Relaxed structures from a DFT study of CHCHCHCC adsorbed on Mo/N-terminated β-Mo2N(001)

They can include metastable forms and reference structures, such as a clean host or a free molecule. Learned potentials proposed many of the starting structures, and made any amorphous part.

A slab (C5H3Mo72N36), relaxed in rev-vdW-DF2 with the first 72 atoms held:
116
Lattice="12.0037 0 0 -3.0009 9.0027 0 0 0 27.5" pbc="T T F"
Mo 1.511 1.5 6
Mo 7.512 1.5 6
Mo -1.49 4.501 6
Mo 4.511 4.501 6
Mo 1.51 7.502 6
Mo 7.512 7.502 6
N 0.01 0 6.094
N 6.012 0 6.094
N 3.011 3.001 6.094
N 9.013 3.001 6.094
N 0.01 6.002 6.094
N 6.012 6.002 6.094
Mo 4.511 1.5 6.189
Mo 10.513 1.5 6.189
Mo 1.511 4.501 6.189
Mo 7.512 4.501 6.189
Mo -1.49 7.502 6.189
Mo 4.511 7.502 6.189
Mo 3.011 0 7.997
Mo 9.013 0 7.997
Mo 0.01 3.001 7.997
Mo 6.012 3.001 7.997
Mo 3.011 6.002 7.997
Mo 9.013 6.002 7.997
N 1.511 1.5 8.091
N 7.512 1.5 8.091
N -1.49 4.501 8.091
N 4.511 4.501 8.091
N 1.51 7.502 8.091
N 7.512 7.502 8.091
Mo 0.01 0 8.185
Mo 6.012 0 8.185
Mo 3.011 3.001 8.185
Mo 9.013 3.001 8.185
Mo 0.01 6.002 8.185
Mo 6.012 6.002 8.185
Mo 4.511 1.5 9.993
Mo 10.513 1.5 9.993
Mo 1.511 4.501 9.993
Mo 7.512 4.501 9.993
Mo -1.49 7.502 9.993
Mo 4.511 7.502 9.993
N 3.011 0 10.088
N 9.013 0 10.088
N 0.01 3.001 10.088
N 6.012 3.001 10.088
N 3.011 6.002 10.088
N 9.013 6.002 10.088
Mo 1.511 1.5 10.182
Mo 7.512 1.5 10.182
Mo -1.49 4.501 10.182
Mo 4.511 4.501 10.182
Mo 1.51 7.502 10.182
Mo 7.512 7.502 10.182
Mo 0.01 0 11.99
Mo 6.012 0 11.99
Mo 3.011 3.001 11.99
Mo 9.013 3.001 11.99
Mo 0.01 6.002 11.99
Mo 6.012 6.002 11.99
N 4.511 1.5 12.084
N 10.513 1.5 12.084
N 1.511 4.501 12.084
N 7.512 4.501 12.084
N -1.49 7.502 12.084
N 4.511 7.502 12.084
Mo 3.011 0 12.178
Mo 9.013 0 12.178
Mo 0.01 3.001 12.178
Mo 6.012 3.001 12.178
Mo 3.011 6.002 12.178
Mo 9.013 6.002 12.178
Mo 7.492 1.499 13.866
N 5.979 0.01 14.033
N 3.007 3.017 14.061
N 9.018 2.972 14.059
Mo 4.468 4.572 14.14
N -0.002 5.99 14.079
N 6.002 6.016 14.064
N -2.98 8.983 14.067
Mo 1.516 1.504 14.172
Mo 7.544 4.501 14.197
Mo 10.475 4.498 14.206
Mo 1.511 7.53 14.185
Mo 7.523 7.471 14.197
Mo 4.467 1.436 14.253
Mo 10.553 1.51 14.257
Mo 1.516 4.501 14.285
Mo -1.446 7.536 14.258
Mo 4.483 7.507 14.252
N 7.499 1.516 15.85
Mo 8.945 0.026 16.018
Mo 0.013 2.98 16.002
Mo 3.067 2.967 16.05
Mo 6.102 3.036 16.013
Mo 3.002 5.979 16.01
Mo 0.009 8.992 16.008
Mo 0.036 0.005 16.058
Mo 9.024 3.111 16.113
Mo 6.157 5.9 16.085
Mo 8.909 5.942 16.119
Mo 0.028 6.022 16.07
Mo 3.077 8.925 16.133
N 4.463 4.54 16.314
N 7.517 7.569 16.346
N 1.54 1.501 16.355
N -1.39 4.532 16.382
N 1.509 7.515 16.391
C 7.502 4.533 17.128
C 7.385 3.256 17.691
C 4.365 8.946 17.849
C 8.367 2.365 18.24
C 8.296 0.897 18.339
H 4.465 7.986 18.384
H 9.103 2.813 18.922
H 9.015 0.518 19.078

A slab (C5H3Mo72N36), relaxed in rev-vdW-DF2 with the first 72 atoms held:
116
Lattice="12.0037 0 0 -3.0009 9.0027 0 0 0 27.5" pbc="T T F"
Mo 1.511 1.5 6
Mo 7.512 1.5 6
Mo -1.49 4.501 6
Mo 4.511 4.501 6
Mo 1.51 7.502 6
Mo 7.512 7.502 6
N 0.01 0 6.094
N 6.012 0 6.094
N 3.011 3.001 6.094
N 9.013 3.001 6.094
N 0.01 6.002 6.094
N 6.012 6.002 6.094
Mo 4.511 1.5 6.189
Mo 10.513 1.5 6.189
Mo 1.511 4.501 6.189
Mo 7.512 4.501 6.189
Mo -1.49 7.502 6.189
Mo 4.511 7.502 6.189
Mo 3.011 0 7.997
Mo 9.013 0 7.997
Mo 0.01 3.001 7.997
Mo 6.012 3.001 7.997
Mo 3.011 6.002 7.997
Mo 9.013 6.002 7.997
N 1.511 1.5 8.091
N 7.512 1.5 8.091
N -1.49 4.501 8.091
N 4.511 4.501 8.091
N 1.51 7.502 8.091
N 7.512 7.502 8.091
Mo 0.01 0 8.185
Mo 6.012 0 8.185
Mo 3.011 3.001 8.185
Mo 9.013 3.001 8.185
Mo 0.01 6.002 8.185
Mo 6.012 6.002 8.185
Mo 4.511 1.5 9.993
Mo 10.513 1.5 9.993
Mo 1.511 4.501 9.993
Mo 7.512 4.501 9.993
Mo -1.49 7.502 9.993
Mo 4.511 7.502 9.993
N 3.011 0 10.088
N 9.013 0 10.088
N 0.01 3.001 10.088
N 6.012 3.001 10.088
N 3.011 6.002 10.088
N 9.013 6.002 10.088
Mo 1.511 1.5 10.182
Mo 7.512 1.5 10.182
Mo -1.49 4.501 10.182
Mo 4.511 4.501 10.182
Mo 1.51 7.502 10.182
Mo 7.512 7.502 10.182
Mo 0.01 0 11.99
Mo 6.012 0 11.99
Mo 3.011 3.001 11.99
Mo 9.013 3.001 11.99
Mo 0.01 6.002 11.99
Mo 6.012 6.002 11.99
N 4.511 1.5 12.084
N 10.513 1.5 12.084
N 1.511 4.501 12.084
N 7.512 4.501 12.084
N -1.49 7.502 12.084
N 4.511 7.502 12.084
Mo 3.011 0 12.178
Mo 9.013 0 12.178
Mo 0.01 3.001 12.178
Mo 6.012 3.001 12.178
Mo 3.011 6.002 12.178
Mo 9.013 6.002 12.178
Mo 1.49 7.518 13.953
N -0.001 0 14.059
N 3.02 2.985 14.057
N 9.017 2.986 14.069
Mo 4.572 4.465 14.135
N -0.005 6.003 14.065
N 6.031 5.984 14.058
N 3.017 8.989 14.051
Mo 4.56 1.524 14.235
Mo 7.506 1.459 14.211
Mo 10.502 1.482 14.223
Mo 1.462 1.559 14.163
Mo -1.442 4.497 14.218
Mo 1.443 4.463 14.191
Mo 7.477 7.494 14.2
Mo 4.585 7.559 14.207
Mo 7.511 4.475 14.263
Mo -1.517 7.483 14.26
Mo 2.989 0.029 15.915
Mo 5.997 3.003 16.012
Mo 3.004 5.985 15.993
Mo 9.056 6.019 16.012
N 1.433 7.624 15.984
Mo -2.983 9 16.047
Mo 2.883 3.026 16.067
Mo 9.062 2.991 16.056
Mo 0.089 3.077 16.109
Mo 5.913 6.133 16.143
Mo 5.966 8.945 16.094
Mo 3.11 8.952 16.083
Mo 0.1 5.935 16.171
N 1.467 1.465 16.323
N 4.542 4.458 16.257
N 7.573 7.49 16.348
N 7.549 1.542 16.366
N 10.466 4.508 16.418
C 1.5 4.379 17.1
C 4.98 7.465 17.544
C 1.583 5.634 17.72
C 3.535 7.394 17.786
C 2.896 6.121 18.141
H 2.948 8.334 18.105
H 5.577 8.162 18.211
H 3.55 5.393 18.637

A slab (C5H3Mo72N36), relaxed in rev-vdW-DF2 with the first 72 atoms held:
116
Lattice="12.0037 0 0 -3.0009 9.0027 0 0 0 27.5" pbc="T T F"
Mo 1.511 1.5 6
Mo 7.512 1.5 6
Mo -1.49 4.501 6
Mo 4.511 4.501 6
Mo 1.51 7.502 6
Mo 7.512 7.502 6
N 0.01 0 6.094
N 6.012 0 6.094
N 3.011 3.001 6.094
N 9.013 3.001 6.094
N 0.01 6.002 6.094
N 6.012 6.002 6.094
Mo 4.511 1.5 6.189
Mo 10.513 1.5 6.189
Mo 1.511 4.501 6.189
Mo 7.512 4.501 6.189
Mo -1.49 7.502 6.189
Mo 4.511 7.502 6.189
Mo 3.011 0 7.997
Mo 9.013 0 7.997
Mo 0.01 3.001 7.997
Mo 6.012 3.001 7.997
Mo 3.011 6.002 7.997
Mo 9.013 6.002 7.997
N 1.511 1.5 8.091
N 7.512 1.5 8.091
N -1.49 4.501 8.091
N 4.511 4.501 8.091
N 1.51 7.502 8.091
N 7.512 7.502 8.091
Mo 0.01 0 8.185
Mo 6.012 0 8.185
Mo 3.011 3.001 8.185
Mo 9.013 3.001 8.185
Mo 0.01 6.002 8.185
Mo 6.012 6.002 8.185
Mo 4.511 1.5 9.993
Mo 10.513 1.5 9.993
Mo 1.511 4.501 9.993
Mo 7.512 4.501 9.993
Mo -1.49 7.502 9.993
Mo 4.511 7.502 9.993
N 3.011 0 10.088
N 9.013 0 10.088
N 0.01 3.001 10.088
N 6.012 3.001 10.088
N 3.011 6.002 10.088
N 9.013 6.002 10.088
Mo 1.511 1.5 10.182
Mo 7.512 1.5 10.182
Mo -1.49 4.501 10.182
Mo 4.511 4.501 10.182
Mo 1.51 7.502 10.182
Mo 7.512 7.502 10.182
Mo 0.01 0 11.99
Mo 6.012 0 11.99
Mo 3.011 3.001 11.99
Mo 9.013 3.001 11.99
Mo 0.01 6.002 11.99
Mo 6.012 6.002 11.99
N 4.511 1.5 12.084
N 10.513 1.5 12.084
N 1.511 4.501 12.084
N 7.512 4.501 12.084
N -1.49 7.502 12.084
N 4.511 7.502 12.084
Mo 3.011 0 12.178
Mo 9.013 0 12.178
Mo 0.01 3.001 12.178
Mo 6.012 3.001 12.178
Mo 3.011 6.002 12.178
Mo 9.013 6.002 12.178
N 3.01 3.009 14.045
Mo 4.521 4.486 13.976
N 6.005 6.02 14.038
N 6.005 0.022 14.056
Mo 7.565 1.476 14.149
N 9.031 2.984 14.059
N 0.011 6.002 14.053
Mo 1.484 7.537 14.141
N -2.968 8.983 14.074
Mo 1.545 1.498 14.181
Mo 7.496 4.516 14.204
Mo 10.503 4.493 14.158
Mo -1.443 7.538 14.249
Mo 7.508 7.458 14.202
Mo 4.451 1.462 14.259
Mo 10.513 1.456 14.251
Mo 1.489 4.493 14.261
Mo 4.536 7.55 14.272
Mo 5.985 0.024 16.045
Mo 9.002 0.017 16.016
Mo -0.003 2.97 15.977
N 4.444 4.493 16.021
Mo 0.018 6.021 16.041
Mo 3.038 5.989 16.001
Mo 0.001 8.989 15.998
Mo 2.934 2.968 16.053
Mo 6.038 3.127 16.081
Mo 8.925 3.108 16.075
Mo 8.984 5.902 16.08
Mo 6.129 5.969 16.136
Mo 9.003 8.988 16.063
N 7.517 1.46 16.321
N -1.409 4.485 16.298
N 1.493 7.532 16.316
N 1.486 1.461 16.375
N 7.531 7.545 16.371
C 7.631 4.468 17.093
C 6.412 4.417 17.763
C 3.176 5.706 18.12
C 5.71 5.516 18.357
H 2.241 5.734 18.702
C 4.302 5.488 18.843
H 6.355 6.178 18.958
H 4.214 5.378 19.937

A slab (C5H3Mo72N36), relaxed in rev-vdW-DF2 with the first 72 atoms held:
116
Lattice="12.0037 0 0 -3.0009 9.0027 0 0 0 27.5" pbc="T T F"
Mo 1.511 1.5 6
Mo 7.512 1.5 6
Mo -1.49 4.501 6
Mo 4.511 4.501 6
Mo 1.51 7.502 6
Mo 7.512 7.502 6
N 0.01 0 6.094
N 6.012 0 6.094
N 3.011 3.001 6.094
N 9.013 3.001 6.094
N 0.01 6.002 6.094
N 6.012 6.002 6.094
Mo 4.511 1.5 6.189
Mo 10.513 1.5 6.189
Mo 1.511 4.501 6.189
Mo 7.512 4.501 6.189
Mo -1.49 7.502 6.189
Mo 4.511 7.502 6.189
Mo 3.011 0 7.997
Mo 9.013 0 7.997
Mo 0.01 3.001 7.997
Mo 6.012 3.001 7.997
Mo 3.011 6.002 7.997
Mo 9.013 6.002 7.997
N 1.511 1.5 8.091
N 7.512 1.5 8.091
N -1.49 4.501 8.091
N 4.511 4.501 8.091
N 1.51 7.502 8.091
N 7.512 7.502 8.091
Mo 0.01 0 8.185
Mo 6.012 0 8.185
Mo 3.011 3.001 8.185
Mo 9.013 3.001 8.185
Mo 0.01 6.002 8.185
Mo 6.012 6.002 8.185
Mo 4.511 1.5 9.993
Mo 10.513 1.5 9.993
Mo 1.511 4.501 9.993
Mo 7.512 4.501 9.993
Mo -1.49 7.502 9.993
Mo 4.511 7.502 9.993
N 3.011 0 10.088
N 9.013 0 10.088
N 0.01 3.001 10.088
N 6.012 3.001 10.088
N 3.011 6.002 10.088
N 9.013 6.002 10.088
Mo 1.511 1.5 10.182
Mo 7.512 1.5 10.182
Mo -1.49 4.501 10.182
Mo 4.511 4.501 10.182
Mo 1.51 7.502 10.182
Mo 7.512 7.502 10.182
Mo 0.01 0 11.99
Mo 6.012 0 11.99
Mo 3.011 3.001 11.99
Mo 9.013 3.001 11.99
Mo 0.01 6.002 11.99
Mo 6.012 6.002 11.99
N 4.511 1.5 12.084
N 10.513 1.5 12.084
N 1.511 4.501 12.084
N 7.512 4.501 12.084
N -1.49 7.502 12.084
N 4.511 7.502 12.084
Mo 3.011 0 12.178
Mo 9.013 0 12.178
Mo 0.01 3.001 12.178
Mo 6.012 3.001 12.178
Mo 3.011 6.002 12.178
Mo 9.013 6.002 12.178
Mo 1.512 1.505 14.016
N 0.003 0.008 14.063
N 3.024 2.99 14.052
N 9.001 3.015 14.054
N 0.012 5.995 14.056
N 6.017 6.007 14.076
Mo 1.53 7.468 14.15
N 3.017 8.994 14.054
Mo 7.502 1.51 14.16
Mo 4.585 1.552 14.229
Mo 1.534 4.496 14.236
Mo 4.497 4.478 14.183
Mo 7.46 4.454 14.25
Mo 10.467 4.548 14.162
Mo -1.556 7.444 14.176
Mo 7.546 7.504 14.213
Mo 10.511 1.503 14.251
Mo 4.498 7.488 14.276
Mo -0.004 3.012 15.939
Mo 9.032 0.029 15.999
Mo 6.048 3.013 15.986
Mo 9.03 2.96 16.046
Mo 3.006 5.978 16.011
Mo 3.028 0.034 16.143
N 1.438 1.586 16.062
Mo 3.1 2.935 16.108
Mo 5.999 5.993 16.069
Mo -0.105 6.057 16.069
Mo 9.101 6.077 16.09
Mo -2.952 8.899 16.095
Mo 2.99 8.982 16.05
N 7.491 1.489 16.34
N 10.475 4.461 16.314
N 1.557 7.437 16.306
N 4.541 4.482 16.361
N 7.431 7.494 16.377
C -1.49 7.448 17.102
C 3.608 1.462 17.738
C -1.256 8.565 17.826
H 4.627 1.777 18.044
C 2.672 1.471 18.829
C 1.671 0.499 18.869
H 0.949 0.42 19.687
H 2.792 2.165 19.671

A slab (C5H3Mo72N36), relaxed in rev-vdW-DF2 with the first 72 atoms held:
116
Lattice="12.0037 0 0 -3.0009 9.0027 0 0 0 27.5" pbc="T T F"
Mo 1.511 1.5 6
Mo 7.512 1.5 6
Mo -1.49 4.501 6
Mo 4.511 4.501 6
Mo 1.51 7.502 6
Mo 7.512 7.502 6
N 0.01 0 6.094
N 6.012 0 6.094
N 3.011 3.001 6.094
N 9.013 3.001 6.094
N 0.01 6.002 6.094
N 6.012 6.002 6.094
Mo 4.511 1.5 6.189
Mo 10.513 1.5 6.189
Mo 1.511 4.501 6.189
Mo 7.512 4.501 6.189
Mo -1.49 7.502 6.189
Mo 4.511 7.502 6.189
Mo 3.011 0 7.997
Mo 9.013 0 7.997
Mo 0.01 3.001 7.997
Mo 6.012 3.001 7.997
Mo 3.011 6.002 7.997
Mo 9.013 6.002 7.997
N 1.511 1.5 8.091
N 7.512 1.5 8.091
N -1.49 4.501 8.091
N 4.511 4.501 8.091
N 1.51 7.502 8.091
N 7.512 7.502 8.091
Mo 0.01 0 8.185
Mo 6.012 0 8.185
Mo 3.011 3.001 8.185
Mo 9.013 3.001 8.185
Mo 0.01 6.002 8.185
Mo 6.012 6.002 8.185
Mo 4.511 1.5 9.993
Mo 10.513 1.5 9.993
Mo 1.511 4.501 9.993
Mo 7.512 4.501 9.993
Mo -1.49 7.502 9.993
Mo 4.511 7.502 9.993
N 3.011 0 10.088
N 9.013 0 10.088
N 0.01 3.001 10.088
N 6.012 3.001 10.088
N 3.011 6.002 10.088
N 9.013 6.002 10.088
Mo 1.511 1.5 10.182
Mo 7.512 1.5 10.182
Mo -1.49 4.501 10.182
Mo 4.511 4.501 10.182
Mo 1.51 7.502 10.182
Mo 7.512 7.502 10.182
Mo 0.01 0 11.99
Mo 6.012 0 11.99
Mo 3.011 3.001 11.99
Mo 9.013 3.001 11.99
Mo 0.01 6.002 11.99
Mo 6.012 6.002 11.99
N 4.511 1.5 12.084
N 10.513 1.5 12.084
N 1.511 4.501 12.084
N 7.512 4.501 12.084
N -1.49 7.502 12.084
N 4.511 7.502 12.084
Mo 3.011 0 12.178
Mo 9.013 0 12.178
Mo 0.01 3.001 12.178
Mo 6.012 3.001 12.178
Mo 3.011 6.002 12.178
Mo 9.013 6.002 12.178
Mo 1.519 1.481 13.966
N 0.003 0.005 14.057
N 3.031 2.991 14.055
N 8.991 3.016 14.078
Mo 10.438 4.552 14.124
N -0.005 6.011 14.058
N 6.003 6.013 14.065
N 3.02 8.995 14.062
Mo 10.464 1.443 14.198
Mo 7.545 1.502 14.197
Mo 1.579 4.535 14.179
Mo 4.461 4.507 14.21
Mo 1.551 7.444 14.167
Mo -1.545 7.491 14.238
Mo 4.516 7.51 14.234
Mo 7.512 7.543 14.209
Mo 4.531 1.511 14.259
Mo 7.52 4.522 14.27
Mo 0.062 3.08 15.903
Mo 0.023 8.99 15.924
N 1.524 1.386 15.997
Mo 5.98 2.977 16.005
Mo 9.033 6.003 16.009
Mo 5.986 0.004 16.05
Mo 9.04 0.022 16.062
Mo 11.86 0.097 16.137
Mo 9.154 2.802 16.132
Mo 2.916 5.912 16.108
Mo 0.133 5.962 16.065
Mo 5.965 5.983 16.053
Mo 2.897 3.063 16.165
N 10.475 4.532 16.249
N 7.464 1.498 16.344
N 1.534 7.538 16.324
N 4.546 4.474 16.4
N 7.475 7.423 16.372
C 1.507 4.578 17.116
C 10.215 1.322 17.479
C 1.418 3.313 17.718
H 9.547 0.55 18.032
C 11.531 1.375 18.088
C 0.129 2.758 18.072
H -0.54 3.499 18.535
H 11.764 0.691 18.92
